Relaxed structures: R3m InSe(0001) on P-3m1 SrMg2Sb2(0001)

4 cells of InSe(0001) on 3 of SrMg2Sb2(0001), with [11-20] along [1-100]; the film is strained by +1.5% and +1.5% in the plane and −0.9% along its normal. The learned potential PET-MAD placed the film on the substrate, for up to three pairs of terminations. DFT then relaxed up to 6 Å on each side of the interface, with the rest of the substrate held and the rest of the film rigid, and the same atoms of each slab alone.

The interface (24 In, 18 Mg, 18 Sb, 24 Se and 9 Sr atoms), relaxed in r2SCAN+rVV10:
93
Lattice="0 8.1642 0 -7.0704 -4.0821 0 0 0 60.48" pbc="T T F"
Mg -4.717 -2.717 7.319
Mg -2.361 1.365 7.319
Mg -0.004 5.447 7.319
Sb -2.359 -1.358 7.874
Sb -4.715 2.724 7.874
Sb -0.002 2.724 7.874
Sr -7.068 -4.08 9.981
Sr -4.711 0.002 9.981
Sr -2.354 4.084 9.981
Sb -4.714 -2.721 11.971
Sb -2.357 1.361 11.971
Sb 0 5.443 11.971
Mg -2.357 -1.361 12.868
Mg -4.714 2.721 12.868
Mg 0 2.721 12.868
Mg -4.714 -2.721 14.872
Mg -2.357 1.361 14.872
Mg 0 5.443 14.872
Sb -2.357 -1.361 15.768
Sb -4.714 2.721 15.768
Sb 0 2.721 15.768
Sr -4.714 0 17.782
Sr 0 0 17.782
Sr -2.357 4.082 17.782
Sb -4.714 -2.721 19.796
Sb -2.357 1.361 19.796
Sb 0 5.443 19.796
Mg -2.357 -1.361 20.692
Mg -4.714 2.721 20.692
Mg 0 2.721 20.692
Mg -4.714 -2.721 22.696
Mg -2.357 1.361 22.696
Mg 0 5.443 22.696
Sb -2.357 -1.361 23.593
Sb -4.714 2.721 23.593
Sb 0 2.721 23.593
Sr -4.713 -0.002 25.609
Sr -2.356 4.08 25.612
Sr 0 8.163 25.581
Sb -4.752 -2.742 27.665
Sb -2.32 1.335 27.669
Sb 0.001 5.482 27.666
Mg -4.671 2.698 28.369
Mg -0.001 2.765 28.38
Mg -2.394 6.773 28.375
Se -7.055 -0.105 31.187
Se -3.591 2.047 31.187
Se -7.065 4.055 31.152
Se -3.458 6.134 31.189
In -5.86 -2.114 32.442
In -2.323 0.011 32.447
In -5.928 2.018 32.441
In -2.345 4.051 32.437
In -5.878 -2.087 35.235
In -2.353 -0.026 35.237
In -5.9 1.995 35.234
In -2.352 4.043 35.233
Se -7.066 -0.037 36.463
Se -3.53 2.004 36.463
Se -7.066 4.045 36.463
Se -3.53 6.086 36.463
Se -4.707 -0.035 39.551
Se -1.172 2.006 39.551
Se -4.707 4.047 39.551
Se -1.172 6.088 39.551
In -7.064 -0.035 40.788
In -3.529 2.006 40.788
In -7.064 4.047 40.788
In -3.529 6.088 40.788
In -7.065 -0.038 43.579
In -3.53 2.003 43.579
In -7.065 4.044 43.579
In -3.53 6.085 43.579
Se -4.709 -0.037 44.815
Se -1.174 2.004 44.815
Se -4.709 4.045 44.815
Se -1.174 6.086 44.815
Se -5.886 -2.076 47.903
Se -2.35 -0.035 47.903
Se -5.886 2.006 47.903
Se -2.35 4.047 47.903
In -4.708 -0.035 49.141
In -1.173 2.006 49.141
In -4.708 4.047 49.141
In -1.173 6.088 49.141
In -4.707 -0.037 51.933
In -1.171 2.004 51.933
In -4.707 4.045 51.933
In -1.171 6.086 51.933
Se -5.885 -2.076 53.173
Se -2.35 -0.035 53.173
Se -5.885 2.006 53.173
Se -2.35 4.047 53.173

The strained slab of R3m InSe(0001) alone (24 In and 24 Se atoms), relaxed in r2SCAN+rVV10:
48
Lattice="0 8.1642 0 -7.0704 -4.0821 0 0 0 35.84" pbc="T T F"
Se -7.061 -0.03 6.931
Se -3.526 2.011 6.931
Se -7.061 4.052 6.931
Se -3.526 6.093 6.931
In -5.883 -2.072 8.169
In -2.347 -0.031 8.169
In -5.883 2.01 8.169
In -2.347 4.051 8.169
In -5.884 -2.069 10.965
In -2.349 -0.028 10.965
In -5.884 2.013 10.965
In -2.349 4.054 10.965
Se -7.063 -0.028 12.2
Se -3.528 2.013 12.2
Se -7.063 4.054 12.2
Se -3.528 6.095 12.2
Se -4.704 -0.026 15.287
Se -1.169 2.015 15.287
Se -4.704 4.056 15.287
Se -1.169 6.097 15.287
In -7.062 -0.025 16.524
In -3.526 2.016 16.524
In -7.062 4.057 16.524
In -3.526 6.098 16.524
In -7.063 -0.029 19.316
In -3.527 2.012 19.316
In -7.063 4.053 19.316
In -3.527 6.094 19.316
Se -4.706 -0.028 20.552
Se -1.171 2.013 20.552
Se -4.706 4.054 20.552
Se -1.171 6.095 20.552
Se -5.883 -2.067 23.64
Se -2.348 -0.026 23.64
Se -5.883 2.015 23.64
Se -2.348 4.056 23.64
In -4.705 -0.025 24.877
In -1.17 2.016 24.877
In -4.705 4.057 24.877
In -1.17 6.098 24.877
In -4.704 -0.028 27.67
In -1.169 2.013 27.67
In -4.704 4.054 27.67
In -1.169 6.095 27.67
Se -5.882 -2.067 28.909
Se -2.347 -0.026 28.909
Se -5.882 2.015 28.909
Se -2.347 4.056 28.909
